Relaxed structures from a DFT study of one Sb atom on free-standing monolayer 1H-MoS2 with Re in place of one Mo

They can include metastable forms and reference structures, such as a clean host or a free molecule. Learned potentials proposed many of the starting structures, and made any amorphous part.

A slab (Mo26ReS54Sb), relaxed in r2SCAN+rVV10:
82
Lattice="14.2758 8.2421 0 -14.2758 8.2421 0 0 0 17" pbc="T T F"
S -0.004 1.839 5.771
S 3.174 1.833 5.788
S -3.18 1.855 5.769
S -7.934 4.581 5.799
S -4.764 4.587 5.797
S -1.589 4.578 5.796
S 1.585 4.578 5.795
S 4.761 4.58 5.797
S 7.936 4.582 5.798
S -9.519 7.326 5.795
S -6.348 7.33 5.801
S -3.175 7.326 5.799
S 0 7.323 5.799
S 3.174 7.322 5.801
S 6.345 7.327 5.797
S 9.512 7.325 5.775
S 12.718 7.344 5.807
S -7.929 10.076 5.797
S -4.759 10.075 5.797
S -1.585 10.071 5.794
S 1.59 10.066 5.797
S 4.757 10.072 5.799
S 7.928 10.076 5.794
S -3.177 12.818 5.775
S 0.016 12.804 5.768
S 3.17 12.82 5.796
S 1.59 15.562 5.772
Re 0.044 0.026 7.297
Mo -1.594 2.735 7.341
Mo 1.577 2.74 7.341
Mo -4.758 2.751 7.347
Mo 9.531 5.503 7.346
Mo -11.114 8.238 7.341
Mo 7.938 8.242 7.347
Mo 11.086 8.272 7.316
Mo -3.17 10.997 7.347
Mo 0.004 10.989 7.347
Mo -1.569 13.707 7.315
Mo 1.571 13.737 7.341
Mo 4.759 2.748 7.35
Mo -9.522 5.497 7.353
Mo -6.349 5.498 7.356
Mo -3.174 5.493 7.354
Mo -0.001 5.49 7.353
Mo 3.173 5.488 7.355
Mo 6.348 5.496 7.354
Mo -7.937 8.246 7.355
Mo -4.759 8.245 7.356
Mo -1.587 8.24 7.354
Mo 1.586 8.237 7.356
Mo 4.76 8.241 7.356
Mo -6.343 10.993 7.354
Mo 3.17 10.989 7.354
Mo 6.342 10.991 7.354
S -0.006 1.786 8.885
S 3.167 1.829 8.902
S -4.761 4.578 8.91
S -1.587 4.563 8.905
S 1.582 4.565 8.907
S 4.762 4.576 8.911
S 7.945 4.587 8.907
S -9.531 7.33 8.907
S -6.349 7.331 8.912
S -3.173 7.326 8.912
S -0.002 7.322 8.911
S 3.174 7.321 8.912
S 6.354 7.328 8.909
S 9.542 7.341 8.9
S 12.701 7.333 8.938
S -7.932 10.078 8.911
S -4.753 10.082 8.909
S -1.586 10.076 8.907
S 1.584 10.073 8.91
S 4.758 10.074 8.912
S 7.933 10.074 8.907
S 11.1 10.062 8.907
S -3.147 12.836 8.899
S -0.013 12.824 8.907
S 3.158 12.829 8.905
S 6.34 12.822 8.911
S 1.543 15.586 8.885
Sb 12.841 7.413 11.232

A slab (Mo26ReS54Sb), relaxed in r2SCAN+rVV10:
82
Lattice="14.2758 8.2421 0 -14.2758 8.2421 0 0 0 17" pbc="T T F"
S -3.181 1.835 5.782
S 0.017 1.795 5.775
S -7.938 4.581 5.8
S -4.769 4.599 5.772
S -1.589 4.595 5.765
S 1.582 4.568 5.794
S 4.759 4.577 5.799
S 7.928 4.579 5.796
S -12.707 7.335 5.813
S -9.523 7.328 5.804
S -6.35 7.334 5.801
S -3.177 7.326 5.799
S -0.003 7.326 5.797
S 3.168 7.321 5.8
S 6.341 7.328 5.798
S 9.5 7.319 5.765
S -11.095 10.071 5.795
S -7.929 10.076 5.803
S -4.757 10.077 5.8
S -1.586 10.072 5.799
S 1.584 10.069 5.803
S 4.748 10.072 5.801
S 7.908 10.07 5.772
S -3.166 12.828 5.793
S 0.006 12.813 5.795
S 3.167 12.823 5.804
S -1.547 15.569 5.775
Re -0.013 0.006 7.343
Mo 1.581 2.728 7.344
Mo -4.793 2.766 7.315
Mo -1.555 2.755 7.3
Mo -3.178 5.481 7.342
Mo -0.01 5.488 7.343
Mo 9.517 5.505 7.343
Mo 11.111 8.209 7.299
Mo 7.939 8.252 7.342
Mo -1.573 13.749 7.344
Mo 4.759 2.749 7.358
Mo -9.524 5.497 7.359
Mo -6.344 5.498 7.351
Mo 3.169 5.486 7.353
Mo 6.345 5.496 7.354
Mo -11.109 8.246 7.358
Mo -7.936 8.246 7.36
Mo -4.76 8.246 7.356
Mo -1.588 8.239 7.355
Mo 1.583 8.235 7.358
Mo 4.753 8.239 7.356
Mo -6.342 10.994 7.357
Mo -3.168 10.995 7.353
Mo -0.002 10.986 7.358
Mo 3.165 10.99 7.36
Mo 6.341 10.985 7.351
Mo 1.579 13.737 7.358
S -0.028 1.82 8.895
S 3.168 1.834 8.914
S -1.591 4.546 8.896
S -7.931 4.577 8.91
S -4.761 4.561 8.905
S 1.574 4.565 8.902
S 4.758 4.581 8.913
S 7.937 4.589 8.909
S -12.724 7.345 8.898
S -9.524 7.328 8.917
S -6.345 7.326 8.913
S -3.175 7.311 8.906
S -0.007 7.313 8.909
S 3.169 7.316 8.913
S 6.355 7.334 8.906
S 9.542 7.344 8.896
S 12.684 7.354 8.895
S -7.929 10.078 8.915
S -4.753 10.079 8.913
S -1.59 10.071 8.913
S 1.582 10.067 8.916
S 4.757 10.071 8.913
S 7.944 10.083 8.905
S 11.105 10.071 8.93
S -3.167 12.836 8.902
S -0.006 12.822 8.914
S 3.166 12.824 8.917
Sb 11.205 10.011 11.235

A slab (Mo26ReS54Sb), relaxed in r2SCAN+rVV10:
82
Lattice="14.2758 8.2421 0 -14.2758 8.2421 0 0 0 17" pbc="T T F"
S -3.182 1.838 5.482
S -0.001 1.808 5.513
S 3.18 1.838 5.482
S -4.762 4.582 5.488
S -1.588 4.572 5.49
S 1.585 4.572 5.49
S 4.76 4.582 5.489
S 7.933 4.579 5.49
S -9.518 7.327 5.486
S -6.345 7.326 5.488
S -3.173 7.323 5.489
S -0.001 7.321 5.491
S 3.171 7.323 5.488
S 6.343 7.326 5.488
S 9.516 7.327 5.485
S -7.926 10.073 5.488
S -4.756 10.074 5.489
S -1.589 10.068 5.489
S 1.587 10.068 5.488
S 4.754 10.074 5.489
S 7.924 10.073 5.488
S -3.168 12.821 5.49
S -0.001 12.812 5.485
S 3.166 12.822 5.49
S 6.341 12.821 5.49
S -1.571 15.575 5.507
S 1.57 15.574 5.507
Mo -1.605 2.745 7.045
Mo 1.603 2.745 7.045
Mo 4.763 2.749 7.043
Mo -9.523 5.497 7.044
Mo -6.348 5.496 7.043
Mo -3.172 5.493 7.044
Mo -0.001 5.488 7.045
Mo 3.17 5.493 7.044
Mo 6.346 5.496 7.043
Mo 9.52 5.497 7.044
Mo -7.932 8.24 7.042
Mo -4.759 8.241 7.044
Mo -1.588 8.237 7.044
Mo 1.586 8.237 7.044
Mo 4.756 8.241 7.044
Mo 7.929 8.24 7.042
Mo -11.092 8.256 7.037
Mo 11.09 8.257 7.036
Mo -6.342 10.989 7.044
Mo -3.172 10.99 7.045
Mo -0.001 10.982 7.041
Mo 3.169 10.99 7.045
Mo 6.34 10.989 7.043
Mo 9.511 10.991 7.042
Mo -1.579 13.724 7.047
Mo 1.577 13.724 7.047
Re -0.001 16.474 7.049
S -0.001 1.81 8.584
S -4.763 4.581 8.598
S -1.589 4.573 8.6
S 1.586 4.573 8.6
S 4.76 4.581 8.598
S 7.932 4.579 8.597
S -12.701 7.335 8.582
S -9.52 7.329 8.598
S -6.347 7.326 8.599
S -3.173 7.323 8.599
S -0.001 7.322 8.598
S 3.171 7.323 8.599
S 6.344 7.326 8.598
S 9.518 7.329 8.597
S 12.699 7.335 8.582
S -11.093 10.076 8.603
S -7.926 10.073 8.597
S -4.757 10.073 8.599
S -1.588 10.067 8.599
S 1.586 10.067 8.599
S 4.755 10.073 8.599
S 7.924 10.073 8.597
S 11.09 10.076 8.603
S -3.17 12.822 8.602
S -0.001 12.809 8.606
S 3.168 12.822 8.602
S 6.341 12.821 8.597
Sb -0.003 14.76 11.518

A slab (Mo26ReS54Sb), relaxed in r2SCAN+rVV10:
82
Lattice="14.2758 8.2421 0 -14.2758 8.2421 0 0 0 17" pbc="T T F"
S 12.208 7.058 6.612
S -4.721 4.534 6.941
S 7.819 4.516 6.933
S -1.587 4.649 6.929
S 4.682 4.566 6.947
S 1.575 4.879 6.858
S -9.258 7.168 6.858
S -6.256 7.256 6.924
S -3.161 7.332 6.933
S 6.264 7.294 6.932
S 9.341 7.251 6.929
S -0.032 7.441 6.93
S 3.153 7.437 6.925
S -7.98 10.017 6.947
S -4.827 10.021 6.934
S 7.931 10.023 6.934
S -1.629 10.104 6.935
S 1.565 10.132 6.942
S 4.769 10.079 6.933
S -3.333 12.708 6.926
S 6.43 12.737 6.929
S 3.242 12.782 6.925
S 3.058 1.767 7.011
S 0.062 2.087 6.954
S -12.428 7.252 6.954
S 11.103 10.044 6.963
S -0.029 12.848 6.969
Mo 4.711 2.722 8.498
Mo -1.622 2.852 8.499
Mo 1.588 3.237 8.5
Mo -6.285 5.438 8.498
Mo 9.381 5.419 8.498
Mo -3.159 5.511 8.498
Mo 6.261 5.464 8.498
Mo -0.017 5.639 8.498
Mo 3.135 5.64 8.498
Mo -10.672 8.002 8.5
Mo -7.82 8.139 8.498
Mo 10.891 8.143 8.499
Mo -4.743 8.205 8.498
Mo 7.828 8.197 8.498
Mo -1.612 8.293 8.498
Mo 1.565 8.323 8.498
Mo 4.733 8.273 8.497
Re -12.92 9.022 8.5
Mo -6.414 10.935 8.498
Mo -3.264 10.927 8.498
Mo 6.375 10.943 8.498
Mo 9.515 10.943 8.498
Mo -0.041 11.017 8.498
Mo 3.196 10.992 8.498
Mo -1.798 13.61 8.499
Mo 1.68 13.653 8.499
Mo 4.88 13.65 8.498
Sb -0.782 16.014 8.5
S 3.061 1.768 9.991
S 0.06 2.087 10.046
S 4.683 4.567 10.049
S -12.428 7.25 10.046
S -7.98 10.016 10.049
S 11.102 10.045 10.035
S -0.029 12.847 10.029
S -4.721 4.534 10.055
S 7.819 4.516 10.062
S -1.588 4.649 10.068
S 1.575 4.88 10.14
S -9.256 7.167 10.139
S -6.256 7.256 10.071
S -3.162 7.333 10.062
S 6.264 7.294 10.062
S 9.339 7.251 10.067
S -0.032 7.441 10.066
S 3.154 7.437 10.07
S -4.828 10.021 10.062
S 7.931 10.023 10.062
S -1.629 10.103 10.061
S 1.565 10.132 10.054
S 4.77 10.078 10.063
S -3.334 12.707 10.072
S 6.431 12.737 10.066
S 3.243 12.781 10.072
S 12.206 7.058 10.388

A slab (Mo26ReS54Sb), relaxed in r2SCAN+rVV10:
82
Lattice="14.2758 8.2421 0 -14.2758 8.2421 0 0 0 17" pbc="T T F"
S -12.921 7.463 5.65
Sb -12.683 7.322 7.849
S -3.177 1.833 8.235
S -0.012 1.831 8.226
S 3.192 1.866 8.199
S -7.92 4.572 8.224
S -4.756 4.575 8.232
S -1.586 4.575 8.232
S 1.588 4.588 8.225
S 4.767 4.59 8.227
S 7.934 4.579 8.231
S -9.486 7.331 8.207
S -6.336 7.324 8.229
S -3.172 7.318 8.233
S 0 7.322 8.231
S 3.176 7.327 8.231
S 6.351 7.329 8.233
S 9.52 7.327 8.232
S 12.683 7.336 8.226
S -7.921 10.078 8.23
S -4.757 10.069 8.231
S -1.592 10.059 8.227
S 1.587 10.062 8.23
S 4.764 10.066 8.23
S 7.935 10.072 8.233
S -3.18 12.814 8.225
S -0.021 12.786 8.199
S 3.183 12.791 8.207
Re -0.067 0.038 9.78
Mo -4.759 2.747 9.792
Mo -1.585 2.748 9.793
Mo 1.593 2.751 9.771
Mo 4.766 2.761 9.783
Mo -9.514 5.492 9.765
Mo -6.341 5.493 9.787
Mo -3.171 5.488 9.791
Mo 0.001 5.492 9.787
Mo 3.177 5.496 9.786
Mo 6.351 5.499 9.789
Mo 9.519 5.494 9.787
Mo -7.921 8.242 9.785
Mo -4.755 8.238 9.789
Mo -1.587 8.234 9.789
Mo 1.587 8.236 9.788
Mo 4.763 8.24 9.789
Mo 7.936 8.243 9.791
Mo 11.102 8.24 9.793
Mo -11.052 8.289 9.762
Mo -6.339 10.99 9.788
Mo -3.172 10.984 9.786
Mo -0.009 10.975 9.783
Mo 3.177 10.98 9.785
Mo 6.347 10.986 9.787
Mo -1.587 13.728 9.771
Mo 1.571 13.668 9.761
S -12.71 7.337 11.215
S -3.173 1.831 11.35
S 0.011 1.833 11.332
S 3.176 1.853 11.336
S -7.938 4.582 11.335
S -4.76 4.578 11.348
S -1.583 4.577 11.348
S 1.59 4.572 11.337
S 4.764 4.584 11.345
S -9.512 7.317 11.33
S -6.343 7.324 11.345
S -3.172 7.32 11.347
S 0.002 7.321 11.345
S 3.175 7.324 11.345
S 6.349 7.328 11.347
S 9.52 7.323 11.348
S -7.928 10.075 11.341
S -4.756 10.071 11.345
S -1.589 10.065 11.344
S 1.586 10.07 11.341
S 4.761 10.072 11.345
S 7.93 10.075 11.348
S -6.34 12.821 11.345
S -3.166 12.82 11.337
S -0.018 12.806 11.336
S 3.182 12.82 11.33
S -1.582 15.557 11.332

A slab (Mo26ReS54Sb), relaxed in r2SCAN+rVV10:
82
Lattice="14.2758 8.2421 0 -14.2758 8.2421 0 0 0 17" pbc="T T F"
S -3.174 12.841 5.993
Sb 12.725 7.361 7.389
S -3.162 1.879 7.859
S 0.02 1.855 7.878
S 3.193 1.865 7.882
S -7.911 4.614 7.879
S -4.743 4.621 7.876
S -1.569 4.624 7.872
S 1.603 4.608 7.88
S 4.775 4.61 7.883
S 7.942 4.613 7.883
S -12.679 7.365 7.886
S -9.503 7.363 7.881
S -6.33 7.365 7.881
S -3.156 7.366 7.883
S 0.02 7.36 7.88
S 3.193 7.355 7.881
S 6.362 7.358 7.885
S 9.516 7.359 7.871
S -7.911 10.11 7.885
S -4.737 10.109 7.885
S -1.569 10.104 7.884
S 1.609 10.101 7.881
S 4.78 10.102 7.88
S 7.946 10.111 7.88
S 0.039 12.838 7.867
S 3.206 12.847 7.874
S -3.152 12.862 7.932
Re 0.045 0.057 9.43
Mo -4.745 2.792 9.434
Mo -1.571 2.789 9.419
Mo 1.604 2.779 9.439
Mo 4.775 2.781 9.441
Mo -9.496 5.529 9.436
Mo -6.327 5.533 9.436
Mo -3.156 5.531 9.435
Mo 0.017 5.528 9.434
Mo 3.189 5.524 9.438
Mo 6.359 5.524 9.442
Mo 9.5 5.547 9.444
Mo -11.086 8.277 9.442
Mo -7.917 8.277 9.439
Mo -4.746 8.28 9.44
Mo -1.563 8.276 9.44
Mo 1.608 8.27 9.438
Mo 4.777 8.272 9.439
Mo 7.947 8.283 9.441
Mo 11.105 8.291 9.417
Mo -6.325 11.026 9.443
Mo 0.025 11.015 9.44
Mo 3.196 11.02 9.436
Mo 6.363 11.025 9.437
Mo -1.523 13.766 9.431
Mo 1.617 13.755 9.426
Mo -3.151 10.995 9.45
S 12.731 7.387 10.916
S -3.151 1.879 10.98
S 0.006 1.862 10.975
S 3.189 1.865 10.998
S -7.911 4.614 10.992
S -4.741 4.618 10.993
S -1.57 4.609 10.987
S 1.6 4.609 10.993
S 4.772 4.611 10.998
S 7.938 4.611 11.007
S -12.685 7.352 10.975
S -9.502 7.359 10.996
S -6.331 7.362 10.995
S -3.155 7.361 10.993
S 0.02 7.356 10.994
S 3.192 7.355 10.996
S 6.364 7.36 10.997
S 9.536 7.372 10.995
S -7.914 10.108 10.996
S -4.747 10.103 11.006
S -1.555 10.1 11.005
S 1.611 10.101 10.994
S 4.779 10.105 10.994
S 7.95 10.115 10.993
S 0.053 12.846 10.998
S -3.152 12.868 10.965
S 3.197 12.852 10.991

A slab (Mo26ReS54Sb), relaxed in r2SCAN+rVV10:
82
Lattice="14.2758 8.2421 0 -14.2758 8.2421 0 0 0 17" pbc="T T F"
Sb -0.01 14.766 5.482
S 0.007 1.804 8.416
S -4.755 4.575 8.402
S -1.58 4.567 8.4
S 1.594 4.568 8.399
S 4.768 4.576 8.401
S -12.694 7.33 8.417
S -9.511 7.323 8.401
S -6.338 7.32 8.4
S -3.165 7.317 8.4
S 0.007 7.316 8.402
S 3.179 7.318 8.4
S 6.352 7.321 8.401
S 9.525 7.323 8.402
S -11.085 10.071 8.396
S -7.918 10.067 8.402
S -4.749 10.067 8.4
S -1.58 10.062 8.401
S 1.594 10.062 8.401
S 4.763 10.068 8.4
S 7.932 10.067 8.403
S 11.099 10.07 8.397
S -6.336 12.816 8.402
S -3.163 12.815 8.397
S 0.006 12.803 8.394
S 3.176 12.816 8.397
S 6.349 12.815 8.402
S -1.57 15.571 8.417
Re 0.005 16.468 9.95
Mo -1.596 2.739 9.954
Mo 1.612 2.74 9.954
Mo -6.34 5.49 9.956
Mo -3.164 5.486 9.956
Mo 0.007 5.482 9.955
Mo 3.177 5.487 9.955
Mo 6.353 5.49 9.956
Mo -7.923 8.233 9.956
Mo -4.75 8.235 9.956
Mo -1.58 8.232 9.956
Mo 1.594 8.232 9.956
Mo 4.764 8.235 9.956
Mo 7.937 8.234 9.957
Mo 11.097 8.25 9.963
Mo -11.083 8.251 9.961
Mo -9.505 10.985 9.956
Mo -6.334 10.983 9.956
Mo -3.164 10.984 9.955
Mo 0.007 10.976 9.959
Mo 3.177 10.984 9.955
Mo 6.348 10.984 9.956
Mo 9.519 10.985 9.957
Mo -4.748 13.733 9.955
Mo -1.572 13.718 9.953
Mo 1.585 13.719 9.952
Mo 4.761 13.733 9.955
S -3.174 1.831 11.518
S 0.008 1.802 11.486
S -4.754 4.576 11.511
S -1.579 4.566 11.51
S 1.594 4.567 11.51
S 4.768 4.576 11.511
S -9.51 7.321 11.513
S -6.337 7.32 11.512
S -3.165 7.316 11.511
S 0.007 7.315 11.509
S 3.179 7.317 11.511
S 6.351 7.32 11.512
S 9.523 7.321 11.514
S -11.088 10.074 11.517
S -7.918 10.067 11.511
S -4.749 10.068 11.51
S -1.581 10.062 11.511
S 1.595 10.062 11.511
S 4.762 10.068 11.511
S 7.932 10.067 11.511
S -6.335 12.815 11.509
S -3.161 12.815 11.509
S 0.007 12.807 11.514
S 3.174 12.816 11.509
S 6.348 12.816 11.509
S -1.564 15.569 11.493
S 1.578 15.571 11.491

A slab (Mo26ReS54Sb), relaxed in r2SCAN+rVV10:
82
Lattice="14.2758 8.2421 0 -14.2758 8.2421 0 0 0 17" pbc="T T F"
S 12.935 7.471 5.651
Sb 12.682 7.323 7.849
S 0.01 1.831 8.225
S 3.175 1.834 8.234
S -3.194 1.866 8.199
S -4.769 4.59 8.227
S -1.59 4.588 8.225
S 1.584 4.576 8.231
S 4.754 4.575 8.232
S 7.918 4.572 8.223
S -12.686 7.337 8.225
S -9.522 7.327 8.231
S -6.353 7.329 8.232
S -3.178 7.327 8.23
S -0.003 7.322 8.23
S 3.17 7.318 8.232
S 6.334 7.324 8.228
S 9.485 7.331 8.206
S -7.937 10.072 8.232
S -4.766 10.067 8.229
S -1.589 10.062 8.229
S 1.59 10.06 8.227
S 4.755 10.069 8.23
S 7.919 10.078 8.229
S -3.185 12.792 8.206
S 0.018 12.786 8.199
S 3.177 12.814 8.225
S 6.34 12.822 8.23
Re 0.065 0.038 9.781
Mo 1.583 2.749 9.792
Mo 4.757 2.747 9.791
Mo -4.768 2.761 9.783
Mo -1.595 2.751 9.77
Mo -6.353 5.499 9.788
Mo -3.179 5.496 9.785
Mo -0.002 5.493 9.786
Mo 3.169 5.489 9.79
Mo 6.339 5.493 9.786
Mo 9.512 5.492 9.765
Mo -11.104 8.24 9.792
Mo -7.938 8.243 9.79
Mo -4.765 8.24 9.788
Mo -1.59 8.236 9.787
Mo 1.585 8.234 9.788
Mo 4.753 8.238 9.788
Mo 7.919 8.242 9.784
Mo 11.05 8.289 9.761
Mo -6.349 10.987 9.786
Mo -3.179 10.98 9.784
Mo 0.006 10.975 9.783
Mo 3.169 10.984 9.785
Mo 6.337 10.99 9.787
Mo -1.573 13.668 9.761
Mo 1.585 13.729 9.77
Mo 4.755 13.737 9.786
S 12.708 7.338 11.216
S -0.013 1.833 11.332
S 3.171 1.831 11.349
S -3.178 1.854 11.336
S -4.766 4.585 11.344
S -1.592 4.573 11.336
S 1.581 4.577 11.347
S 4.758 4.578 11.347
S 7.935 4.582 11.334
S -9.522 7.324 11.347
S -6.352 7.328 11.346
S -3.177 7.324 11.344
S -0.004 7.322 11.345
S 3.17 7.321 11.346
S 6.341 7.324 11.344
S 9.51 7.318 11.329
S -7.932 10.075 11.347
S -4.763 10.072 11.344
S -1.588 10.07 11.34
S 1.587 10.065 11.344
S 4.754 10.071 11.344
S 7.926 10.075 11.34
S -3.184 12.82 11.329
S 0.016 12.806 11.336
S 3.164 12.82 11.336
S 6.338 12.821 11.345
S 1.58 15.557 11.332
